Relaxed structures from a DFT study of O on Si's site at the coherent twin boundary on (111) in SiC (F-43m)

They can include metastable forms and reference structures, such as a clean host or a free molecule. Learned potentials proposed many of the starting structures, and made any amorphous part.

A guest at one site (C168OSi167), relaxed in r2SCAN:
336
Lattice="9.2414 -5.3355 0 0 10.671 0 0 0 35.2273" pbc="T T T"
C 7.701 -2.669 1.876
C 3.081 -0.001 1.876
C 6.161 -0.001 1.876
C 1.541 2.666 1.876
C 4.621 2.666 1.876
C 7.701 2.666 1.876
C 0 5.334 1.876
C 3.081 5.334 1.876
C 6.161 5.334 1.876
C 1.54 8.002 1.876
C 4.621 8.002 1.876
C 0 10.67 1.877
Si 4.621 -0.891 2.503
Si 7.701 -0.891 2.503
Si 0 1.777 2.503
Si 3.081 1.777 2.503
Si 6.161 1.777 2.503
Si 1.54 4.445 2.503
Si 4.621 4.445 2.503
Si 7.701 4.445 2.503
Si 0 7.112 2.503
Si 3.081 7.113 2.503
Si 6.161 7.113 2.503
Si 1.54 9.78 2.503
C 4.621 -0.891 4.39
C 7.701 -0.891 4.39
C 0 1.777 4.39
C 3.081 1.777 4.39
C 6.161 1.777 4.39
C 1.54 4.445 4.39
C 4.62 4.445 4.39
C 7.701 4.445 4.39
C 0 7.112 4.39
C 3.08 7.112 4.39
C 6.161 7.112 4.39
C 1.54 9.78 4.39
Si 6.161 -1.78 5.017
Si 1.54 0.888 5.017
Si 4.621 0.887 5.017
Si 7.701 0.887 5.017
Si 0 3.555 5.017
Si 3.08 3.555 5.017
Si 6.16 3.555 5.016
Si 1.54 6.223 5.017
Si 4.62 6.223 5.017
Si 7.701 6.223 5.016
Si 0 8.891 5.016
Si 3.08 8.891 5.017
C 6.16 -1.78 6.903
C 1.54 0.888 6.903
C 4.62 0.887 6.903
C 7.7 0.887 6.903
C 0 3.556 6.903
C 3.08 3.555 6.903
C 6.16 3.555 6.903
C 1.54 6.222 6.903
C 4.62 6.223 6.903
C 7.7 6.223 6.903
C 0 8.89 6.903
C 3.081 8.891 6.903
Si 7.7 -2.669 7.534
Si 3.08 -0.002 7.535
Si 6.16 -0.002 7.536
Si 1.54 2.666 7.535
Si 4.619 2.665 7.535
Si 7.7 2.665 7.533
Si 0 5.335 7.534
Si 3.08 5.333 7.536
Si 6.16 5.333 7.533
Si 1.54 8 7.534
Si 4.621 8.001 7.534
Si 0 10.669 7.533
C 7.7 -2.668 9.425
C 3.08 -0.002 9.428
C 6.16 -0.002 9.43
C 1.54 2.666 9.428
C 4.618 2.664 9.426
C 7.699 2.665 9.425
C -0.001 5.336 9.426
C 3.08 5.333 9.43
C 6.159 5.333 9.425
C 1.541 8 9.425
C 4.623 8 9.426
C -0.001 10.669 9.424
Si 9.24 -1.777 10.049
Si 6.157 3.553 10.047
Si 7.699 6.224 10.045
Si 0 8.889 10.045
Si 3.083 8.888 10.049
Si 6.16 -1.78 10.056
Si 1.54 0.887 10.051
Si 4.619 0.887 10.056
Si 7.7 0.888 10.054
Si 3.079 3.554 10.056
Si 1.54 6.223 10.056
Si 4.62 6.222 10.054
C 6.159 -1.78 11.944
C 9.24 -1.775 11.933
C 1.538 0.886 11.938
C 4.619 0.888 11.946
C 7.7 0.888 11.943
C 3.08 3.554 11.946
C 6.155 3.552 11.932
C 9.239 3.551 11.929
C 1.54 6.222 11.944
C 4.62 6.222 11.943
C 7.697 6.223 11.929
C 3.084 8.887 11.933
Si 9.235 -3.565 12.548
Si 7.698 4.443 12.531
Si 1.532 9.777 12.548
Si 4.616 -0.891 12.573
Si 7.7 -0.891 12.572
Si 3.077 1.775 12.574
Si 6.161 1.779 12.57
Si 1.538 4.441 12.573
Si 4.623 4.444 12.57
Si -0.001 7.111 12.57
Si 3.08 7.111 12.572
Si 6.16 7.112 12.57
C 9.212 -3.425 14.396
C 7.751 4.473 14.419
C 1.642 9.688 14.396
C 4.613 -0.886 14.462
C 7.694 -0.883 14.461
C 3.081 1.777 14.464
C 6.17 1.797 14.459
C 1.541 4.435 14.462
C 4.643 4.443 14.459
C 0 7.107 14.461
C 3.084 7.102 14.461
C 6.156 7.115 14.461
O 8.987 5.187 14.781
Si 7.678 -2.664 15.102
Si 3.061 0.011 15.105
Si 6.159 0.011 15.093
Si 9.24 -0.008 15.093
Si 1.542 2.643 15.105
Si 4.626 2.669 15.093
Si 7.723 2.675 15.098
Si 3.091 5.326 15.093
Si 6.18 5.348 15.098
Si 1.533 7.979 15.102
Si 4.615 8.004 15.093
C 4.62 -2.666 16.979
C 7.698 -2.665 16.983
C 3.082 0.002 16.984
C 6.163 0.004 16.979
C 1.545 2.666 16.984
C 4.627 2.67 16.979
C 7.71 2.671 16.979
C 0.003 5.332 16.979
C 3.086 5.332 16.979
C 6.169 5.339 16.979
C 1.542 7.996 16.983
C 0.006 0.002 17.215
Si 7.698 -4.438 17.62
Si 3.079 -1.778 17.609
Si 6.16 -1.775 17.61
Si 1.553 0.895 17.621
Si 4.624 0.892 17.61
Si 7.706 0.889 17.607
Si 0.001 3.553 17.609
Si 3.086 3.556 17.61
Si 6.169 3.56 17.607
Si 1.544 6.22 17.61
Si 4.625 6.226 17.607
Si 0.007 8.884 17.62
C 7.694 -4.439 19.515
C 3.082 -1.778 19.496
C 6.161 -1.777 19.497
C 1.554 0.895 19.517
C 4.625 0.891 19.497
C 7.705 0.888 19.495
C 0.002 3.555 19.496
C 3.086 3.557 19.497
C 6.166 3.558 19.495
C 1.543 6.221 19.497
C 4.623 6.226 19.495
C 0.004 8.88 19.515
Si 6.158 -3.553 20.133
Si 1.542 -0.889 20.129
Si 4.621 -0.888 20.125
Si 7.703 -0.89 20.124
Si 0.003 1.777 20.129
Si 3.089 1.782 20.134
Si 6.166 1.779 20.124
Si 1.544 4.443 20.125
Si 4.625 4.447 20.124
Si 7.706 4.447 20.128
Si 0.003 7.107 20.133
Si 3.082 7.114 20.124
C 6.16 -3.555 22.018
C 1.544 -0.89 22.017
C 4.622 -0.888 22.013
C 7.703 -0.89 22.012
C 0.003 1.779 22.017
C 3.087 1.781 22.019
C 6.165 1.779 22.012
C 1.543 4.445 22.013
C 4.624 4.447 22.012
C 7.703 4.446 22.016
C 0.003 7.109 22.018
C 3.082 7.114 22.012
Si 4.621 -2.666 22.642
Si 7.703 -2.668 22.641
Si 0.003 0 22.641
Si 3.083 0.001 22.642
Si 6.163 0 22.639
Si 1.544 2.667 22.642
Si 4.626 2.669 22.642
Si 7.705 2.667 22.641
Si 0.003 5.333 22.642
Si 3.083 5.335 22.639
Si 6.163 5.336 22.641
Si 1.542 8.002 22.641
C 4.622 -2.667 24.528
C 7.703 -2.668 24.528
C 0.002 0 24.528
C 3.083 0 24.528
C 6.163 0 24.526
C 1.543 2.668 24.528
C 4.625 2.668 24.528
C 7.704 2.667 24.527
C 0.002 5.334 24.528
C 3.083 5.335 24.526
C 6.163 5.336 24.527
C 1.543 8.002 24.528
Si 7.703 -4.446 25.159
Si 3.082 -1.779 25.16
Si 6.163 -1.779 25.159
Si 1.543 0.889 25.159
Si 4.623 0.889 25.159
Si 7.703 0.888 25.158
Si 0.002 3.556 25.16
Si 3.083 3.557 25.159
Si 6.164 3.557 25.16
Si 1.542 6.224 25.159
Si 4.623 6.225 25.158
Si 0.002 8.892 25.159
C 7.703 -4.447 27.051
C 3.082 -1.779 27.051
C 6.163 -1.779 27.051
C 1.542 0.889 27.051
C 4.623 0.889 27.051
C 7.703 0.889 27.051
C 0.002 3.556 27.051
C 3.083 3.557 27.051
C 6.163 3.557 27.051
C 1.542 6.224 27.051
C 4.622 6.224 27.051
C 0.002 8.892 27.051
Si 4.622 -2.668 27.676
Si 7.703 -2.668 27.676
Si 0.002 -0.001 27.676
Si 3.082 0 27.676
Si 6.163 -0.001 27.676
Si 1.542 2.667 27.676
Si 4.623 2.667 27.676
Si 7.703 2.667 27.676
Si 0.002 5.335 27.676
Si 3.082 5.335 27.676
Si 6.163 5.335 27.676
Si 1.542 8.003 27.676
C 4.622 -2.668 29.562
C 7.703 -2.668 29.562
C 0.001 -0.001 29.562
C 3.082 -0.001 29.562
C 6.162 -0.001 29.562
C 1.542 2.667 29.562
C 4.622 2.667 29.562
C 7.703 2.667 29.562
C 0.001 5.335 29.562
C 3.082 5.335 29.562
C 6.162 5.335 29.562
C 1.542 8.002 29.562
Si 6.162 -3.558 30.19
Si 1.542 -0.89 30.189
Si 4.622 -0.89 30.19
Si 7.703 -0.89 30.19
Si 0.001 1.778 30.189
Si 3.082 1.778 30.19
Si 6.162 1.778 30.19
Si 1.542 4.446 30.19
Si 4.622 4.446 30.19
Si 7.703 4.445 30.189
Si 0.001 7.113 30.19
Si 3.082 7.113 30.19
C 6.162 -3.558 32.076
C 1.541 -0.89 32.076
C 4.622 -0.89 32.076
C 7.702 -0.89 32.076
C 0.001 1.778 32.076
C 3.082 1.778 32.076
C 6.162 1.778 32.076
C 1.541 4.445 32.076
C 4.622 4.445 32.076
C 7.702 4.445 32.076
C 0.001 7.113 32.076
C 3.082 7.113 32.076
Si 7.702 -4.447 32.703
Si 3.081 -1.779 32.703
Si 6.162 -1.779 32.703
Si 1.541 0.888 32.703
Si 4.622 0.888 32.703
Si 7.702 0.888 32.703
Si 0.001 3.556 32.703
Si 3.081 3.556 32.703
Si 6.162 3.556 32.703
Si 1.541 6.224 32.703
Si 4.622 6.224 32.703
Si 0.001 8.892 32.703
C 7.702 -4.447 34.59
C 3.081 -1.78 34.59
C 6.162 -1.78 34.59
C 1.541 0.888 34.59
C 4.621 0.888 34.59
C 7.702 0.888 34.59
C 0.001 3.556 34.59
C 3.081 3.556 34.59
C 6.162 3.556 34.59
C 1.541 6.224 34.59
C 4.621 6.224 34.59
C 0.001 8.891 34.59
Si 4.621 -2.669 35.217
Si 7.702 -2.669 35.217
Si 0.001 -0.001 35.217
Si 3.081 -0.001 35.217
Si 6.162 -0.001 35.217
Si 1.541 2.667 35.217
Si 4.621 2.667 35.217
Si 7.702 2.667 35.217
Si 0.001 5.334 35.217
Si 3.081 5.334 35.217
Si 6.162 5.334 35.217
Si 1.541 8.002 35.217

A guest at one site (C168OSi167), relaxed in r2SCAN:
336
Lattice="9.2414 -5.3355 0 0 10.671 0 0 0 35.2273" pbc="T T T"
Si 7.757 -2.748 -0.001
Si 3.103 -0.001 0.003
Si 1.55 2.688 0.003
Si 1.498 8.093 -0.001
C 4.623 -2.669 1.88
C 7.711 -2.684 1.88
C 3.088 -0.001 1.888
C 6.167 -0.008 1.88
C 1.542 2.676 1.888
C 4.614 2.664 1.88
C 7.692 2.669 1.878
C 0 5.339 1.88
C 3.076 5.345 1.88
C 6.157 5.327 1.878
C 1.53 8.021 1.88
C 0.005 0.004 2.145
Si 1.557 -0.888 2.533
Si 4.625 -0.892 2.513
Si 7.706 -0.896 2.506
Si 0.01 1.793 2.533
Si 3.077 1.777 2.514
Si 6.156 1.775 2.509
Si 9.235 1.785 2.507
Si 4.614 4.444 2.509
Si 7.69 4.44 2.524
Si 1.54 4.453 2.513
Si 3.077 7.122 2.506
Si 6.163 7.106 2.507
C 1.553 -0.893 4.425
C 4.624 -0.892 4.401
C 7.703 -0.891 4.396
C 0.003 1.792 4.425
C 3.079 1.778 4.402
C 6.157 1.776 4.397
C 9.239 1.782 4.395
C 4.617 4.445 4.397
C 7.688 4.439 4.419
C 1.54 4.451 4.401
C 3.08 7.117 4.396
C 6.162 7.111 4.395
Si 7.702 -4.447 5.031
Si 3.088 -1.781 5.038
Si 6.164 -1.781 5.025
Si 1.541 0.89 5.037
Si 4.619 0.887 5.027
Si 7.7 0.889 5.023
Si 0.001 3.565 5.038
Si 3.078 3.558 5.027
Si 6.153 3.553 5.034
Si 1.539 6.229 5.025
Si 4.62 6.224 5.023
Si -0.001 8.894 5.031
C 7.7 -4.446 6.918
C 3.085 -1.78 6.922
C 6.163 -1.779 6.913
C 1.541 0.89 6.922
C 4.62 0.889 6.914
C 7.701 0.89 6.911
C 0 3.563 6.922
C 3.079 3.558 6.914
C 6.156 3.555 6.919
C 1.54 6.227 6.913
C 4.62 6.225 6.911
C 0 8.892 6.918
Si 4.624 -2.669 7.549
Si 7.702 -2.667 7.548
Si 0 0 7.548
Si 3.081 -0.001 7.55
Si 6.161 0 7.545
Si 1.54 2.669 7.55
Si 4.618 2.667 7.549
Si 7.7 2.668 7.547
Si 0 5.339 7.549
Si 3.08 5.337 7.545
Si 6.16 5.335 7.547
Si 1.541 8.004 7.548
C 4.622 -2.668 9.44
C 7.701 -2.667 9.44
C 0 0 9.44
C 3.081 0 9.441
C 6.161 0 9.438
C 1.54 2.669 9.441
C 4.619 2.667 9.44
C 7.7 2.668 9.439
C 0 5.338 9.44
C 3.08 5.336 9.438
C 6.16 5.335 9.439
C 1.541 8.004 9.44
Si 7.701 -4.446 10.064
Si 3.081 -1.779 10.065
Si 6.161 -1.778 10.065
Si 1.54 0.89 10.065
Si 4.621 0.889 10.065
Si 7.701 0.89 10.065
Si 0 3.558 10.065
Si 3.08 3.558 10.065
Si 6.16 3.557 10.064
Si 1.54 6.226 10.065
Si 4.621 6.225 10.065
Si 0 8.893 10.064
C 7.701 -4.446 11.951
C 3.081 -1.778 11.951
C 6.161 -1.778 11.951
C 1.54 0.89 11.951
C 4.621 0.89 11.951
C 7.701 0.89 11.951
C 0 3.558 11.951
C 3.08 3.558 11.951
C 6.161 3.557 11.951
C 1.54 6.225 11.951
C 4.621 6.225 11.951
C 0 8.893 11.951
Si 6.161 -3.557 12.578
Si 1.54 -0.889 12.578
Si 4.621 -0.889 12.578
Si 7.701 -0.889 12.578
Si 0 1.779 12.578
Si 3.08 1.779 12.578
Si 6.161 1.779 12.578
Si 1.54 4.447 12.578
Si 4.621 4.447 12.578
Si 7.701 4.447 12.578
Si 0 7.114 12.578
Si 3.081 7.114 12.578
C 6.161 -3.556 14.465
C 1.54 -0.889 14.465
C 4.621 -0.889 14.465
C 7.701 -0.889 14.465
C 0 1.779 14.465
C 3.081 1.779 14.465
C 6.161 1.779 14.465
C 1.54 4.447 14.465
C 4.621 4.447 14.465
C 7.701 4.447 14.465
C 0 7.114 14.465
C 3.081 7.114 14.465
Si 4.621 -2.667 15.092
Si 7.701 -2.667 15.092
Si 0 0 15.092
Si 3.08 0 15.092
Si 6.161 0.001 15.092
Si 1.54 2.668 15.092
Si 4.621 2.668 15.092
Si 7.701 2.668 15.092
Si 0 5.336 15.092
Si 3.081 5.336 15.092
Si 6.161 5.336 15.092
Si 1.54 8.004 15.092
C 4.621 -2.667 16.979
C 7.701 -2.667 16.978
C 0 0.001 16.978
C 3.081 0.001 16.978
C 6.161 0.001 16.979
C 1.54 2.668 16.978
C 4.621 2.668 16.979
C 7.701 2.668 16.978
C 0 5.336 16.979
C 3.081 5.336 16.979
C 6.161 5.336 16.978
C 1.54 8.004 16.978
Si 7.701 -4.446 17.605
Si 3.081 -1.778 17.605
Si 6.161 -1.778 17.605
Si 1.54 0.89 17.605
Si 4.621 0.89 17.605
Si 7.701 0.89 17.605
Si 0 3.558 17.605
Si 3.081 3.558 17.605
Si 6.161 3.558 17.605
Si 1.54 6.225 17.605
Si 4.621 6.225 17.605
Si 0 8.893 17.605
C 7.701 -4.446 19.492
C 3.081 -1.778 19.492
C 6.161 -1.778 19.492
C 1.54 0.89 19.492
C 4.621 0.89 19.492
C 7.701 0.89 19.492
C 0 3.558 19.492
C 3.081 3.558 19.492
C 6.161 3.558 19.492
C 1.541 6.225 19.492
C 4.621 6.225 19.492
C 0 8.893 19.492
Si 6.161 -3.556 20.119
Si 1.54 -0.889 20.119
Si 4.621 -0.889 20.119
Si 7.701 -0.889 20.119
Si 0 1.779 20.119
Si 3.081 1.779 20.119
Si 6.161 1.779 20.119
Si 1.54 4.447 20.119
Si 4.621 4.447 20.119
Si 7.701 4.447 20.119
Si 0 7.115 20.119
Si 3.081 7.115 20.119
C 6.161 -3.556 22.006
C 1.541 -0.889 22.006
C 4.621 -0.888 22.006
C 7.702 -0.888 22.006
C 0 1.779 22.006
C 3.081 1.779 22.006
C 6.161 1.779 22.006
C 1.541 4.447 22.006
C 4.621 4.447 22.006
C 7.702 4.447 22.006
C 0.001 7.115 22.006
C 3.081 7.115 22.006
Si 4.621 -2.667 22.632
Si 7.701 -2.667 22.632
Si 0 0.001 22.632
Si 3.081 0.001 22.632
Si 6.161 0.001 22.632
Si 1.541 2.669 22.632
Si 4.621 2.668 22.632
Si 7.702 2.668 22.632
Si 0.001 5.336 22.632
Si 3.081 5.336 22.632
Si 6.161 5.337 22.632
Si 1.541 8.004 22.632
C 4.621 -2.667 24.518
C 7.702 -2.667 24.518
C 0.001 0.001 24.518
C 3.081 0.001 24.519
C 6.161 0 24.518
C 1.541 2.669 24.519
C 4.621 2.668 24.518
C 7.702 2.668 24.518
C 0.001 5.336 24.518
C 3.08 5.336 24.518
C 6.161 5.337 24.518
C 1.541 8.004 24.518
Si 7.702 -4.445 25.149
Si 7.701 0.889 25.149
Si 6.162 3.558 25.148
Si 4.62 6.226 25.149
Si 0.001 8.893 25.149
Si 3.081 -1.778 25.151
Si 6.161 -1.778 25.151
Si 1.541 0.89 25.15
Si 4.621 0.89 25.15
Si 0.001 3.558 25.151
Si 3.081 3.558 25.15
Si 1.54 6.226 25.151
C 7.701 -4.445 27.041
C 3.081 -1.777 27.043
C 6.161 -1.779 27.043
C 1.542 0.891 27.043
C 4.622 0.89 27.043
C 7.701 0.888 27.041
C 0.001 3.558 27.043
C 3.081 3.559 27.043
C 6.162 3.558 27.038
C 1.54 6.226 27.043
C 4.619 6.227 27.041
C 0.001 8.893 27.041
Si 4.621 -2.667 27.669
Si 7.702 -2.667 27.668
Si 0.001 0.001 27.664
Si 3.082 0.001 27.669
Si 6.161 0 27.669
Si 1.541 2.67 27.669
Si 4.623 2.67 27.665
Si 7.701 2.666 27.661
Si 0 5.336 27.669
Si 3.08 5.337 27.669
Si 6.159 5.337 27.661
Si 1.541 8.004 27.668
C 0 0 29.549
C 4.626 2.671 29.549
C 7.701 2.664 29.545
C 6.157 5.338 29.545
C 4.621 -2.667 29.557
C 7.703 -2.668 29.555
C 3.083 0.001 29.556
C 6.162 -0.002 29.557
C 1.542 2.67 29.556
C 0 5.336 29.557
C 3.079 5.338 29.557
C 1.54 8.005 29.555
Si 6.161 -3.558 30.179
Si 1.541 -0.886 30.18
Si 4.622 -0.89 30.188
Si 7.702 -0.89 30.186
Si 0.003 1.778 30.18
Si 3.088 1.783 30.177
Si 6.162 1.778 30.18
Si 9.24 1.78 30.179
Si 1.54 4.449 30.188
Si 4.62 4.448 30.18
Si 7.695 4.443 30.159
Si 3.08 7.116 30.186
C 7.686 4.438 32.032
C 1.537 -0.884 32.069
C 4.624 -0.894 32.078
C 7.703 -0.892 32.075
C 0.002 1.774 32.069
C 3.095 1.788 32.057
C 6.162 1.775 32.068
C 9.237 1.784 32.07
C 4.618 4.45 32.068
C 1.537 4.452 32.078
C 3.079 7.118 32.075
C 6.163 7.108 32.07
Si 3.076 -1.774 32.704
Si 6.168 -1.79 32.703
Si 1.55 0.895 32.689
Si 4.624 0.887 32.702
Si 7.701 0.889 32.699
Si 0.002 3.552 32.704
Si 3.08 3.562 32.702
Si 6.152 3.552 32.691
Si 9.221 3.573 32.66
Si 1.534 6.237 32.703
Si 4.62 6.225 32.699
Si 7.705 6.2 32.66
C 1.756 1.014 34.513
C 9.111 3.655 34.543
C 7.72 6.064 34.543
C 3.076 -1.768 34.593
C 6.192 -1.833 34.591
C 4.65 0.874 34.592
C 7.706 0.887 34.587
C 0.006 3.548 34.593
C 6.128 3.538 34.582
C 3.081 3.591 34.592
C 4.621 6.23 34.587
C 1.509 6.28 34.591
O 8.91 5.145 34.952
Si 6.184 -0.027 35.221
Si 9.237 0.004 35.222
Si 4.604 2.659 35.219
Si 7.654 2.665 35.222
Si 6.135 5.297 35.222
Si 3.068 5.369 35.221
Si 4.622 7.998 35.222
